Relaxed point defects in Cu2Ga2SeS3 (C2)

Each is one defect in a periodic cell, named by the atoms that it adds and removes. Nearby atoms may have rearranged, and its site needn't be the most stable one. Unless it was free, the lattice is the bulk crystal's, which may come from another functional.

S in place of one Cu atom (Cu11Ga12S19Se6, charge +1), loosely relaxed in r2SCAN:
48
Lattice="3.5453 -8.0707 4.8211 3.5453 8.0707 4.8211 -4.8385 0 9.6462" pbc="T T T"
S 1.264 -1.528 3.556
S 1.169 3.956 3.616
S -0.122 0.456 3.716
Se 3.517 1.302 4.842
Cu 1.636 -2.709 5.444
Cu 1.669 2.737 5.495
S -0.027 1.408 6.24
Ga 4.244 -5.372 6.587
Ga 4.095 5.19 6.605
Ga 4.096 -0.138 6.669
S 2.342 -6.694 6.983
S 2.299 -1.446 7.247
S 2.323 3.951 7.28
Ga 0.413 -5.478 7.867
Ga 0.504 -0.134 7.853
Ga 0.519 5.268 7.879
S -1.268 -1.457 8.448
S 4.682 1.253 8.423
S -1.281 3.965 8.477
Cu 3.019 -2.691 9.016
Cu -2.94 -0.014 9.006
Cu 3.017 2.686 9.043
Se 1.133 -4.095 9.662
Se 1.127 1.309 9.673
Se 1.112 6.636 9.712
Cu 5.16 -0.076 10.212
Cu -0.768 -2.714 10.284
Cu -0.75 2.698 10.29
S -2.453 1.269 10.823
S 3.487 -1.468 10.892
S 3.478 3.93 10.896
Ga 1.722 -0.127 11.483
Ga 1.649 5.237 11.516
Ga 1.645 -5.472 11.565
S -0.081 -1.424 12.035
S -0.122 -6.825 12.077
S -0.108 3.9 12.108
Ga -1.917 -5.511 12.611
Ga -1.838 -0.069 12.598
Ga -1.884 5.258 12.622
S 2.291 1.189 13.296
Cu 0.614 -2.649 13.815
Cu 0.606 2.619 13.855
Se -1.302 -4.001 14.395
Se -1.29 6.677 14.468
Cu 2.779 -0.075 15.146
S 1.05 -1.439 15.701
S 1.074 3.927 15.668

S in place of one Ga atom (Cu12Ga11S19Se6, charge +1), loosely relaxed in r2SCAN:
48
Lattice="3.5453 -8.0707 4.8211 3.5453 8.0707 4.8211 -4.8385 0 9.6462" pbc="T T T"
S 1.196 -1.393 3.599
S 1.229 4.092 3.771
Cu -0.535 0.026 4.143
Se 3.506 -4.098 4.86
Cu 1.66 -2.682 5.435
Cu 1.679 2.743 5.472
S -0.036 1.281 6.018
Ga 4.133 -0.106 6.636
S 3.807 -5.753 6.662
Ga 4.148 5.296 6.672
S 2.135 -6.877 7.2
S 2.336 -1.413 7.222
S 2.362 3.973 7.263
Ga 0.395 -5.406 7.834
Ga 0.542 -0.1 7.777
Ga 0.551 5.275 7.8
S -1.21 -1.443 8.407
S 4.726 1.261 8.406
S -1.217 3.938 8.416
Cu 3.064 -2.641 8.997
Cu -2.877 0.007 9.029
Cu 3.04 2.679 9.001
Se 1.143 -4.045 9.64
Se 1.169 1.286 9.646
Se 1.122 6.725 9.628
Cu 5.171 -0.07 10.225
Cu -0.758 -2.676 10.277
Cu -0.66 2.703 10.272
S -2.221 1.195 10.772
S 3.478 3.97 10.837
S 3.472 -1.418 10.877
Ga 1.719 -5.494 11.471
Ga 1.683 -0.129 11.523
Ga 1.71 5.299 11.471
S -0.066 -6.809 12.063
S -0.062 -1.507 12.108
S -0.071 3.989 12.062
Ga -1.876 -5.498 12.599
Ga -1.827 -0.107 12.587
Ga -1.876 5.301 12.656
S 2.251 1.265 13.277
Cu 0.574 2.719 13.844
Cu 0.596 -2.766 13.894
Se -1.299 1.318 14.455
Se -1.239 6.741 14.479
Cu 2.764 0.016 15.115
S 1.083 -1.423 15.696
S 1.088 3.974 15.689

Se in place of one Cu atom (Cu11Ga12S18Se7, charge +1), relaxed in r2SCAN:
48
Lattice="3.5453 -8.0707 4.8211 3.5453 8.0707 4.8211 -4.8385 0 9.6462" pbc="T T T"
S 1.323 -1.548 3.566
S 1.167 3.966 3.61
Se -0.063 0.439 3.913
Se 3.536 1.304 4.84
Cu 1.632 -2.748 5.471
Cu 1.72 2.781 5.479
S 0.014 1.442 6.26
Ga 4.222 -5.398 6.604
Ga 4.099 5.201 6.6
Ga 4.102 -0.136 6.669
S 2.274 -6.653 6.958
S 2.303 -1.454 7.236
S 2.335 3.966 7.288
Ga 0.421 -5.465 7.836
Ga 0.515 -0.172 7.873
Ga 0.506 5.258 7.858
S -1.281 -1.46 8.439
S 4.682 1.25 8.418
S -1.283 3.947 8.463
Cu 3.017 -2.688 9.01
Cu -2.942 -0.007 9.003
Cu 3.014 2.681 9.033
Se 1.126 -4.087 9.647
Se 1.124 1.304 9.661
Se 1.039 6.61 9.71
Cu 5.155 -0.073 10.213
Cu -0.769 -2.709 10.28
Cu -0.765 2.687 10.285
S -2.461 1.257 10.831
S 3.488 -1.467 10.88
S 3.451 3.943 10.88
Ga 1.614 -5.46 11.546
Ga 1.735 -0.119 11.482
Ga 1.632 5.229 11.506
S -0.056 -1.43 12.026
S -0.125 -6.833 12.064
S -0.12 3.89 12.104
Ga -1.916 -5.512 12.62
Ga -1.797 -0.069 12.594
Ga -1.884 5.26 12.614
S 2.291 1.212 13.282
Cu 0.612 -2.659 13.81
Cu 0.613 2.638 13.862
Se -1.291 -4.02 14.407
Se -1.292 6.681 14.462
Cu 2.747 -0.056 15.134
S 1.038 -1.446 15.692
S 1.079 3.937 15.676

Se in place of one Ga atom (Cu12Ga11S18Se7, charge +1), loosely relaxed in r2SCAN:
48
Lattice="3.5453 -8.0707 4.8211 3.5453 8.0707 4.8211 -4.8385 0 9.6462" pbc="T T T"
S 1.182 -1.408 3.6
S 1.204 4.098 3.747
Cu -0.54 0.005 4.18
Se 3.533 -4.026 4.808
Se 3.521 1.321 4.809
Cu 1.65 -2.682 5.444
Cu 1.653 2.744 5.469
S -0.041 1.281 6.028
Ga 4.128 -0.093 6.649
Se 4.108 -5.672 6.728
Ga 4.134 5.287 6.664
S 2.336 -1.41 7.22
S 2.107 -6.934 7.26
S 2.35 3.969 7.253
Ga 0.424 -5.467 7.827
Ga 0.543 -0.095 7.785
Ga 0.546 5.278 7.807
S -1.213 -1.443 8.41
S 4.729 1.269 8.414
S -1.222 3.941 8.422
Cu 3.005 -2.653 9.007
Cu -2.9 -0.021 8.98
Cu 3.051 2.696 9
Se 1.12 -4.065 9.634
Se 1.173 1.298 9.638
Se 1.111 6.705 9.648
Cu 5.151 -0.042 10.248
Cu -0.765 -2.684 10.272
Cu -0.672 2.704 10.271
S -2.231 1.164 10.751
S 3.467 -1.435 10.873
S 3.489 3.958 10.854
Ga 1.718 -5.484 11.472
Ga 1.696 -0.116 11.507
Ga 1.715 5.281 11.473
S -0.073 -6.799 12.055
S -0.064 -1.48 12.075
S -0.078 3.976 12.065
Ga -1.879 -5.494 12.595
Ga -1.832 -0.139 12.621
Ga -1.85 5.323 12.63
S 2.229 1.261 13.275
Cu 0.615 -2.729 13.855
Cu 0.564 2.717 13.855
Se -1.271 6.732 14.477
Cu 2.765 0.016 15.109
S 1.075 -1.411 15.686
S 1.079 3.977 15.687

Cu in place of one S atom (Cu13Ga12S17Se6, charge +1), relaxed in r2SCAN:
48
Lattice="3.5453 -8.0707 4.8211 3.5453 8.0707 4.8211 -4.8385 0 9.6462" pbc="T T T"
S 1.207 -1.409 3.566
S 1.154 3.975 3.592
Cu -0.403 -0.218 4.477
Se 3.544 -4.075 4.869
Cu 1.658 -2.669 5.443
Cu 1.654 2.756 5.438
S -0.025 1.319 6.06
Ga 4.117 -0.075 6.634
Ga 4.134 5.267 6.648
Ga 4.011 -5.582 6.732
Cu 2.332 -7.224 7.205
S 2.337 -1.394 7.23
S 2.339 3.975 7.235
Ga 0.665 -5.586 7.735
Ga 0.558 -0.074 7.826
Ga 0.544 5.267 7.824
S -1.23 -1.391 8.44
S 4.703 1.313 8.403
S -1.256 3.978 8.435
Cu 3.012 -2.668 9.019
Cu -2.885 0.059 9.012
Cu 3.026 2.749 9.029
Se 1.123 -4.077 9.597
Se 1.136 1.351 9.666
Se 1.1 6.729 9.658
Cu 5.068 -0.256 9.953
Cu -0.748 -2.68 10.265
Cu -0.76 2.712 10.291
S 3.461 -1.417 10.903
S -2.466 1.308 10.858
S 3.522 3.971 10.874
Ga 1.701 -5.446 11.474
Ga 1.681 -0.065 11.526
Ga 1.75 5.285 11.519
S -0.079 -6.779 12.055
S -0.082 -1.435 12.056
S -0.078 3.991 12.055
Ga -1.86 -5.451 12.64
Ga -1.847 -0.065 12.587
Ga -1.907 5.283 12.593
S 2.304 1.304 13.257
Cu 0.584 -2.681 13.849
Cu 0.601 2.713 13.822
Se -1.302 1.353 14.446
Se -1.252 6.725 14.453
Cu 2.731 0.054 15.1
S 1.07 -1.393 15.673
S 1.093 3.976 15.682

Cu in place of one S atom (Cu13Ga12S17Se6, charge -1), relaxed in r2SCAN:
48
Lattice="3.5453 -8.0707 4.8211 3.5453 8.0707 4.8211 -4.8385 0 9.6462" pbc="T T T"
Ga 0.654 2.221 2.137
S 1.308 -1.48 3.623
S 1.213 4.035 3.618
Cu -0.267 -0.122 4.39
Se 3.478 1.332 4.799
Se 3.541 6.834 4.889
Se 3.594 -4.215 4.997
Cu 1.732 -2.757 5.484
Cu 1.639 2.783 5.461
S -0.024 1.33 6.081
Ga 4.11 -0.065 6.632
Ga 4.146 5.316 6.671
Cu 2.331 -7.139 7.228
S 2.334 -1.397 7.231
S 2.339 4.02 7.232
Ga 0.563 -0.06 7.832
Ga 0.529 5.317 7.793
S -1.224 -1.376 8.436
S 4.7 1.324 8.381
S -1.234 3.982 8.412
Cu 2.934 -2.762 8.976
Cu -2.883 0.085 9.033
Cu 3.042 2.781 9.001
Se 1.066 -4.215 9.472
Se 1.149 6.839 9.567
Se 1.2 1.331 9.666
Cu 4.958 -0.144 10.056
Cu -0.714 -2.75 10.219
Cu -0.63 2.806 10.275
S 3.369 -1.483 10.839
S -2.22 1.291 10.844
S 3.459 4.034 10.845
Ga 1.679 -5.42 11.421
Ga 1.746 5.386 11.449
Ga 1.635 -0.119 11.544
S -0.081 -6.771 12.057
S -0.08 -1.534 12.057
S -0.081 4.116 12.052
Ga 4.015 2.224 12.335
Ga -1.794 -0.117 12.567
Ga -1.844 -5.421 12.691
Ga -1.908 5.382 12.659
S 2.057 1.287 13.272
Cu 0.47 2.808 13.832
Cu 0.546 -2.757 13.898
Cu 2.736 0.076 15.08
S 1.063 -1.377 15.675
S 1.07 3.981 15.7

Cu in place of one S atom (Cu13Ga12S17Se6, charge -3), loosely relaxed in r2SCAN:
48
Lattice="3.5453 -8.0707 4.8211 3.5453 8.0707 4.8211 -4.8385 0 9.6462" pbc="T T T"
Ga 0.695 2.218 2.497
S 1.295 4.086 3.641
S 1.358 -1.49 3.724
Cu 0.036 0.287 4.193
Se 3.63 -4.339 5.025
Cu 1.635 2.753 5.434
Se 3.232 7.323 5.415
Cu 1.871 -2.818 5.489
S 0.024 -4.048 5.99
S -0.034 1.343 6.156
Ga 4.171 -0.136 6.557
Ga 4.066 5.48 6.68
Cu 2.441 -7.23 7.02
S 2.353 -1.425 7.23
S 2.321 4.032 7.23
Ga 0.524 -0.158 7.817
Ga 0.52 5.345 7.777
S 4.641 1.341 8.262
S -1.342 -1.396 8.392
Cu 2.925 -2.878 8.929
Cu 3.002 2.762 9.016
Cu -3.068 0.029 9.116
Se 1.007 -4.267 9.448
Se 1.26 6.839 9.522
Se 1.175 1.238 9.632
Cu -0.688 2.684 10.111
Cu -0.772 -2.771 10.156
Cu 4.401 0.34 10.244
S 3.268 -1.536 10.793
S -2.29 1.296 10.89
Ga 1.634 -5.428 11.418
Ga 1.772 5.283 11.372
Ga 1.599 -0.164 11.563
S 0.124 3.851 11.831
S -0.124 -1.574 12.034
S -0.125 -6.786 12.061
Ga 4.124 2.155 12.228
Ga -1.804 -0.135 12.568
Ga -1.893 -5.395 12.669
Ga -1.444 5.487 12.932
S 2.281 -4.076 13.201
S 2.171 1.229 13.25
Cu 0.573 2.784 13.795
Cu 0.509 -2.762 13.913
Se -1.315 1.331 14.417
Cu 2.78 -0.016 15.072
S 1.087 -1.426 15.666
S 0.973 4.036 15.678

Cu in place of one Se atom (Cu13Ga12S18Se5, charge +1), relaxed in r2SCAN:
48
Lattice="3.5453 -8.0707 4.8211 3.5453 8.0707 4.8211 -4.8385 0 9.6462" pbc="T T T"
S 1.212 -1.465 3.581
S 1.181 3.916 3.555
Cu -0.488 -0.027 4.164
Cu 3.539 -3.782 4.816
Cu 1.626 2.681 5.445
Cu 1.502 -2.533 5.513
S -0.059 1.241 6.039
Ga 4.08 -5.414 6.498
Ga 4.123 5.228 6.634
Ga 4.149 -0.064 6.678
S 2.366 -6.811 7.21
S 2.314 3.935 7.225
S 2.376 -1.441 7.253
Ga 0.564 -5.519 7.798
Ga 0.531 -0.129 7.804
Ga 0.531 5.268 7.806
S -1.239 -1.457 8.424
S -1.273 3.937 8.441
S 4.74 1.266 8.463
Cu 3.067 -2.743 9.017
Cu -2.928 -0.025 8.981
Cu 3.019 2.667 8.989
Se 1.129 -4.083 9.638
Se 1.124 1.293 9.64
Se 1.13 6.7 9.64
Cu -0.804 -2.746 10.261
Cu 5.189 -0.026 10.297
Cu -0.768 2.67 10.287
S -2.492 1.272 10.815
S 3.529 3.935 10.835
S 3.493 -1.452 10.854
Ga 1.691 -5.516 11.48
Ga 1.72 -0.129 11.476
Ga 1.724 5.263 11.472
S -0.127 -1.441 12.025
S -0.108 -6.806 12.074
S -0.061 3.934 12.051
Ga -1.895 -0.059 12.599
Ga -1.868 5.232 12.64
Ga -1.833 -5.414 12.779
S 2.317 1.237 13.241
Cu 0.748 -2.538 13.763
Cu 0.634 2.68 13.828
Se -1.291 1.322 14.463
Se -1.291 6.677 14.461
Cu 2.757 -0.02 15.122
S 1.049 -1.461 15.692
S 1.075 3.913 15.719

Cu in place of one Se atom (Cu13Ga12S18Se5, charge -1), relaxed in r2SCAN:
48
Lattice="3.5453 -8.0707 4.8211 3.5453 8.0707 4.8211 -4.8385 0 9.6462" pbc="T T T"
S 1.2 -1.492 3.573
S 1.275 3.939 3.823
Cu -0.487 -0.029 4.149
Cu 3.541 -3.841 4.815
Cu 1.489 -2.599 5.502
Cu 1.699 2.605 5.596
S -0.048 1.219 6.043
Ga 4.118 -5.134 6.614
Ga 4.137 5.245 6.58
Ga 4.16 -0.109 6.699
S 2.394 -6.777 7.231
S 2.355 -1.476 7.244
S 2.363 3.949 7.3
Ga 0.579 -5.561 7.805
Ga 0.535 -0.154 7.799
Ga 0.549 5.255 7.799
S -1.26 -1.44 8.417
S 4.771 1.274 8.391
S -1.249 3.914 8.41
Cu 3.066 -2.732 9.018
Cu -2.91 0.052 8.989
Cu 3.054 2.612 9.016
Se 1.128 -4.097 9.635
Se 1.125 1.269 9.64
Se 1.128 6.693 9.639
Cu -0.802 -2.737 10.256
Cu 5.169 0.051 10.291
Cu -0.798 2.619 10.259
S 3.514 -1.437 10.86
S -2.521 1.284 10.883
S 3.504 3.91 10.866
Ga 1.673 -5.557 11.47
Ga 1.715 -0.157 11.481
Ga 1.707 5.253 11.478
S -0.108 -1.476 12.035
S -0.107 3.949 11.977
S -0.135 -6.776 12.051
Ga -1.909 -0.099 12.575
Ga -1.871 -5.14 12.667
Ga -1.881 5.246 12.695
S 2.301 1.215 13.237
Cu 0.559 2.606 13.683
Cu 0.762 -2.597 13.778
Se -1.292 1.246 14.462
Se -1.292 6.75 14.461
Cu 2.754 -0.022 15.134
S 0.983 3.94 15.455
S 1.066 -1.489 15.703

Cu in place of one Se atom (Cu13Ga12S18Se5, charge -3), loosely relaxed in r2SCAN:
48
Lattice="3.5453 -8.0707 4.8211 3.5453 8.0707 4.8211 -4.8385 0 9.6462" pbc="T T T"
S 1.206 -1.512 3.602
S 1.199 3.991 3.641
Cu -0.496 -0.078 4.163
Se 3.502 1.24 4.841
Cu 1.794 -3.115 5.216
Cu 2.221 -5.566 5.259
Cu 1.655 2.692 5.466
Ga 4.361 -4.644 6.028
S -0.043 1.235 6.012
Ga 4.168 5.286 6.572
Ga 4.093 -0.197 6.705
S 2.277 -1.616 7.068
S 2.375 3.98 7.236
S 2.21 -6.857 7.268
Ga 0.565 -0.196 7.725
Ga 0.571 5.279 7.795
Ga 0.491 -5.581 7.89
S 4.695 1.212 8.337
S -1.247 -1.423 8.424
S -1.148 3.928 8.421
Cu 3.013 -2.686 8.955
Cu -2.859 0.094 8.983
Cu 3.096 2.671 9.002
Se 1.156 1.248 9.579
Se 1.12 -4.094 9.676
Se 1.082 6.705 9.693
Cu 5.096 0.028 10.239
Cu -0.788 -2.665 10.305
Cu -0.735 2.608 10.291
S 3.452 -1.462 10.853
S -2.482 1.283 10.889
S 3.403 3.884 10.936
Ga 1.692 -5.547 11.533
Ga 1.694 -0.112 11.499
Ga 1.65 5.246 11.526
S -0.039 -1.448 12.11
S -0.147 3.946 12.07
S -0.152 -6.618 12.184
Ga -1.891 -0.103 12.562
Ga -1.923 5.309 12.687
Ga -1.424 -4.312 13.123
S 2.219 1.228 13.315
Cu 0.527 2.67 13.85
Cu 0.461 -3.017 13.946
Se -1.283 6.788 14.456
Cu 2.743 0.087 15.286
S 1.047 3.985 15.633
S 1.068 -1.471 15.659

Cu in place of one Se atom (Cu13Ga12S18Se5, charge -2, atomic moments summing to 0.7 μB), loosely relaxed in r2SCAN:
48
Lattice="3.5453 -8.0707 4.8211 3.5453 8.0707 4.8211 -4.8385 0 9.6462" pbc="T T T"
S 1.189 -1.49 3.606
S 1.211 3.966 3.583
Cu -0.497 -0.04 4.166
Se 3.513 1.262 4.849
Se 3.539 6.778 4.82
Cu 1.8 -3.105 5.157
Cu 2.255 -5.572 5.325
Cu 1.65 2.705 5.453
S -0.05 1.255 6.024
Ga 4.151 5.289 6.591
Ga 4.09 -0.189 6.712
S 2.283 -1.611 7.065
S 2.244 -6.805 7.245
S 2.354 3.977 7.241
Ga 0.566 -0.195 7.726
Ga 0.556 5.291 7.8
Ga 0.483 -5.565 7.871
S 4.707 1.223 8.34
S -1.261 -1.408 8.415
S -1.176 3.941 8.433
Cu 3.032 -2.709 8.937
Cu -2.904 0.09 8.962
Cu 3.058 2.629 8.994
Se 1.142 1.219 9.609
Se 1.119 -4.087 9.66
Se 1.076 6.739 9.681
Cu 5.082 0.033 10.249
Cu -0.782 -2.661 10.28
Cu -0.725 2.628 10.298
S 3.448 -1.471 10.84
S -2.45 1.252 10.874
S 3.44 3.895 10.893
Ga 1.689 -5.522 11.529
Ga 1.684 -0.155 11.521
Ga 1.678 5.272 11.497
S -0.077 -1.497 12.145
S -0.106 3.954 12.075
S -0.185 -6.569 12.196
Ga -1.892 -0.101 12.601
Ga -1.898 5.31 12.679
Ga -1.524 -4.468 13.11
S 2.223 1.227 13.304
Cu 0.551 2.684 13.871
Cu 0.403 -3.015 13.969
Cu 2.72 0.117 15.291
Ga -0.295 -4.731 15.67
S 1.065 -1.462 15.67
S 1.067 3.995 15.68

Cu in place of one Ga atom (Cu13Ga11S18Se6, charge -2), relaxed in r2SCAN:
48
Lattice="3.5453 -8.0707 4.8211 3.5453 8.0707 4.8211 -4.8385 0 9.6462" pbc="T T T"
S 1.174 -1.4 3.601
S 1.16 3.952 3.607
Cu -0.537 0.041 4.158
Se 3.522 1.299 4.81
Se 3.554 -4.105 4.87
Cu 1.684 -2.716 5.416
Cu 1.644 2.732 5.454
S -0.049 1.275 6.038
Ga 4.143 -0.107 6.645
Cu 4.164 -5.536 6.735
Ga 4.137 5.309 6.665
S 2.331 -6.803 7.212
S 2.336 -1.427 7.217
S 2.351 3.969 7.247
Ga 0.584 -5.563 7.787
Ga 0.551 -0.105 7.788
Ga 0.536 5.274 7.802
S -1.229 -1.43 8.416
S 4.74 1.258 8.406
S -1.235 3.95 8.436
Cu 3.048 -2.681 8.993
Cu -2.896 0.027 9.017
Cu 3.062 2.697 9.011
Se 1.119 -4.077 9.629
Se 1.155 1.31 9.637
Se 1.127 6.683 9.655
Cu -0.768 -2.693 10.282
Cu 5.181 0.006 10.291
Cu -0.772 2.67 10.294
S 3.478 -1.431 10.866
S -2.463 1.272 10.856
S 3.505 3.954 10.879
Ga 1.707 -5.478 11.485
Ga 1.704 -0.112 11.502
Ga 1.71 5.247 11.494
S -0.085 -6.792 12.052
S -0.071 -1.44 12.064
S -0.101 3.966 12.057
Ga -1.888 -0.077 12.535
Ga -1.859 -5.415 12.677
Ga -1.953 5.243 12.679
S 2.271 1.268 13.259
Cu 0.557 -2.731 13.844
Cu 0.571 2.695 13.833
Se -1.275 6.721 14.463
Cu 2.772 -0.002 15.108
S 1.079 -1.439 15.688
S 1.06 3.964 15.673

Cu in place of one Ga atom (Cu13Ga11S18Se6, charge -1, atomic moments summing to 0.9 μB), relaxed in r2SCAN:
48
Lattice="3.5453 -8.0707 4.8211 3.5453 8.0707 4.8211 -4.8385 0 9.6462" pbc="T T T"
S 1.179 -1.399 3.596
S 1.163 3.957 3.607
Cu -0.542 0.034 4.152
Se 3.534 1.315 4.808
Se 3.548 -4.1 4.877
Cu 1.686 -2.705 5.418
Cu 1.644 2.725 5.448
S -0.046 1.27 6.04
Ga 4.138 -0.096 6.647
Cu 4.182 -5.525 6.717
Ga 4.134 5.299 6.665
S 2.36 -6.803 7.197
S 2.344 -1.43 7.223
S 2.337 3.97 7.245
Ga 0.6 -5.538 7.777
Ga 0.545 -0.119 7.789
Ga 0.532 5.282 7.802
S -1.237 -1.436 8.422
S 4.723 1.262 8.419
S -1.253 3.955 8.441
Cu 3.042 -2.695 9.004
Cu -2.909 0.012 9.024
Cu 3.032 2.691 9.01
Se 1.122 -4.079 9.636
Se 1.134 1.304 9.639
Se 1.128 6.698 9.653
Cu -0.767 -2.699 10.284
Cu 5.182 0.002 10.3
Cu -0.776 2.657 10.286
S 3.482 -1.424 10.858
S -2.465 1.253 10.854
S 3.505 3.957 10.864
Ga 1.704 -5.489 11.488
Ga 1.711 -0.101 11.507
Ga 1.711 5.251 11.492
S -0.092 -6.795 12.061
S -0.064 -1.441 12.061
S -0.103 3.961 12.05
Ga -1.872 -0.082 12.557
Ga -1.871 -5.427 12.676
Ga -1.943 5.249 12.669
S 2.302 1.278 13.256
Cu 0.592 2.697 13.825
Cu 0.549 -2.72 13.853
Se -1.28 6.713 14.465
Cu 2.773 0 15.106
S 1.078 -1.431 15.69
S 1.064 3.959 15.681

Ga in place of one S atom (Cu12Ga13S17Se6, charge +1), relaxed in r2SCAN:
48
Lattice="3.5453 -8.0707 4.8211 3.5453 8.0707 4.8211 -4.8385 0 9.6462" pbc="T T T"
S 1.253 -1.428 3.568
S 1.19 4.021 3.579
Cu -0.402 -0.215 4.387
Se 3.475 1.36 4.804
Se 3.543 -4.106 4.909
Cu 1.656 -2.675 5.445
Cu 1.615 2.775 5.429
S -0.059 1.327 6.002
Ga 4.105 -0.052 6.63
Ga 4.135 5.286 6.645
Ga 4.297 -5.63 6.718
Ga 2.32 -6.986 7.202
S 2.322 -1.377 7.205
S 2.329 3.998 7.206
Ga 0.35 -5.622 7.705
Ga 0.547 -0.043 7.786
Ga 0.525 5.292 7.772
S -1.225 -1.37 8.405
S 4.719 1.318 8.413
Cu 2.984 -2.678 8.966
Cu -2.88 0.085 8.986
Cu 3.047 2.771 8.981
Se 1.095 -4.11 9.514
Se 1.181 1.36 9.616
Se 1.068 6.794 9.585
Cu 5.075 -0.233 10.019
Cu -0.744 -2.69 10.218
Cu -0.654 2.803 10.232
S 3.405 -1.432 10.843
S -2.251 1.298 10.808
S 3.456 4.02 10.834
Ga 1.672 -5.427 11.426
Ga 1.625 -0.077 11.484
Ga 1.718 5.361 11.464
S -0.09 -6.766 12.035
S -0.086 -1.484 12.036
S -0.094 4.071 12.024
Ga -1.854 -5.424 12.639
Ga -1.8 -0.076 12.58
Ga -1.904 5.357 12.595
S 2.287 -4.078 13.207
S 2.063 1.301 13.259
Cu 0.463 2.81 13.824
Cu 0.564 -2.704 13.855
Se -1.235 6.781 14.473
Cu 2.706 0.088 15.079
S 1.047 -1.368 15.655
S 1.081 3.99 15.672

Ga in place of one S atom (Cu12Ga13S17Se6, charge -1), loosely relaxed in r2SCAN:
48
Lattice="3.5453 -8.0707 4.8211 3.5453 8.0707 4.8211 -4.8385 0 9.6462" pbc="T T T"
S 1.105 -1.468 3.7
S 1.12 4.019 3.7
Cu -0.584 -0.03 4.218
Se 3.491 1.249 4.849
Se 3.451 -4.056 4.889
Cu 1.584 -2.718 5.521
Cu 1.637 2.667 5.47
S -0.085 1.249 6.06
Ga 4.258 -5.582 6.73
Ga 4.096 -0.101 6.687
Ga 4.119 5.299 6.744
S 2.317 3.95 7.238
S 2.276 -6.798 7.312
S 2.297 -1.434 7.259
Ga 0.486 -5.535 7.831
Ga 0.492 -0.141 7.798
Ga 0.54 5.293 7.775
S -1.232 -1.554 8.402
S -1.241 3.985 8.381
S 4.73 1.244 8.456
Cu -2.952 -0.133 8.643
Cu 3.036 2.667 8.988
Cu 2.971 -2.645 9.056
Se 1.09 -4.068 9.645
Se 1.181 1.232 9.648
Se 1.061 6.66 9.678
Cu -0.533 2.784 10.116
Cu 5.204 0.032 10.339
Cu -0.786 -2.7 10.357
Ga -2.339 1.193 10.538
S 3.5 -1.385 10.879
S 3.446 3.889 10.865
Ga 1.692 -5.486 11.476
Ga 1.661 5.174 11.465
Ga 1.653 -0.183 11.559
S -0.164 -6.752 11.95
S -0.178 3.891 12.061
S -0.04 -1.544 12.158
Ga -1.955 -0.128 12.511
Ga -1.92 -5.429 12.684
Ga -1.939 5.28 12.705
S 2.209 1.265 13.268
Cu 0.562 -2.787 13.943
Cu 0.499 2.68 13.885
Se -1.243 6.754 14.515
Cu 2.69 -0.036 15.081
S 1.038 -1.454 15.742
S 1.022 3.964 15.704

Ga in place of one S atom (Cu12Ga13S17Se6, charge -3), loosely relaxed in r2SCAN:
48
Lattice="3.5453 -8.0707 4.8211 3.5453 8.0707 4.8211 -4.8385 0 9.6462" pbc="T T T"
S 1.108 -1.477 3.692
Cu -0.582 -0.039 4.216
Se 3.487 1.233 4.833
Se 3.492 -4.067 4.873
Cu 1.623 -2.719 5.517
Cu 1.632 2.655 5.452
S -0.096 1.249 6.068
Ga 4.264 -5.738 6.687
Ga 4.122 -0.086 6.681
Ga 4.113 5.321 6.718
S 2.323 3.954 7.213
S 2.215 -6.836 7.317
S 2.293 -1.407 7.258
Ga 0.524 5.298 7.737
Ga 0.454 -5.565 7.844
Ga 0.506 -0.089 7.845
S -1.244 -1.445 8.437
S -1.189 3.959 8.42
S 4.552 -4.138 8.49
S 4.764 1.267 8.451
Cu -3.011 -0.094 8.793
Cu 2.928 -2.667 9.034
Cu 3.062 2.702 8.966
Se 1.206 1.318 9.646
Se 1.055 -4.092 9.666
Se 1.071 6.632 9.665
Cu -0.8 -2.664 10.339
Cu 5.224 0.015 10.306
Cu -0.609 2.838 10.284
Ga -2.282 1.279 10.494
S 3.482 -1.371 10.827
S 3.498 3.877 10.875
Ga 1.682 -5.494 11.523
Ga 1.64 -0.149 11.51
Ga 1.742 5.226 11.523
S -0.161 -6.795 11.945
S -0.023 -1.525 12.146
S -0.072 3.976 12.11
Ga -1.99 -0.066 12.392
Ga -1.877 -5.427 12.67
Ga -1.996 5.154 12.729
S 2.181 1.235 13.276
Cu 0.604 -2.784 13.922
Cu 0.494 2.674 13.892
Se -1.294 6.686 14.463
Cu 2.694 -0.092 15.084
S 1.03 3.974 15.705
S 1.028 -1.492 15.771

Ga in place of one S atom (Cu12Ga13S17Se6, charge -2, atomic moments summing to 0.6 μB), loosely relaxed in r2SCAN:
48
Lattice="3.5453 -8.0707 4.8211 3.5453 8.0707 4.8211 -4.8385 0 9.6462" pbc="T T T"
S 1.106 -1.472 3.692
Cu -0.583 -0.032 4.213
Se 3.468 -4.062 4.878
Se 3.492 1.244 4.853
Cu 1.605 -2.714 5.514
Cu 1.633 2.661 5.465
S -0.089 1.245 6.062
Ga 4.253 -5.661 6.705
Ga 4.11 -0.097 6.688
Ga 4.114 5.308 6.729
S 2.319 3.952 7.228
S 2.235 -6.81 7.315
S 2.298 -1.423 7.261
Ga 0.463 -5.543 7.841
Ga 0.503 -0.117 7.823
Ga 0.534 5.295 7.763
S -1.236 -1.504 8.413
S -1.212 3.97 8.397
S 4.624 -4.096 8.504
S 4.751 1.254 8.452
Cu -2.981 -0.117 8.721
Cu 2.963 -2.657 9.046
Cu 3.058 2.69 8.979
Se 1.204 1.275 9.643
Se 1.08 -4.077 9.656
Se 1.066 6.651 9.677
Cu -0.579 2.796 10.201
Cu -0.79 -2.679 10.345
Cu 5.215 0.024 10.322
Ga -2.314 1.237 10.524
S 3.493 -1.38 10.861
S 3.464 3.895 10.875
Ga 1.689 -5.494 11.498
Ga 1.643 -0.166 11.53
Ga 1.687 5.2 11.495
S -0.161 -6.777 11.945
S -0.131 3.931 12.084
S -0.036 -1.531 12.151
Ga -1.97 -0.088 12.462
Ga -1.893 -5.428 12.672
Ga -1.965 5.224 12.715
S 2.191 1.251 13.27
Cu 0.581 -2.79 13.924
Cu 0.497 2.677 13.891
Se -1.276 6.712 14.485
Cu 2.686 -0.065 15.079
S 1.029 3.973 15.703
S 1.031 -1.477 15.752
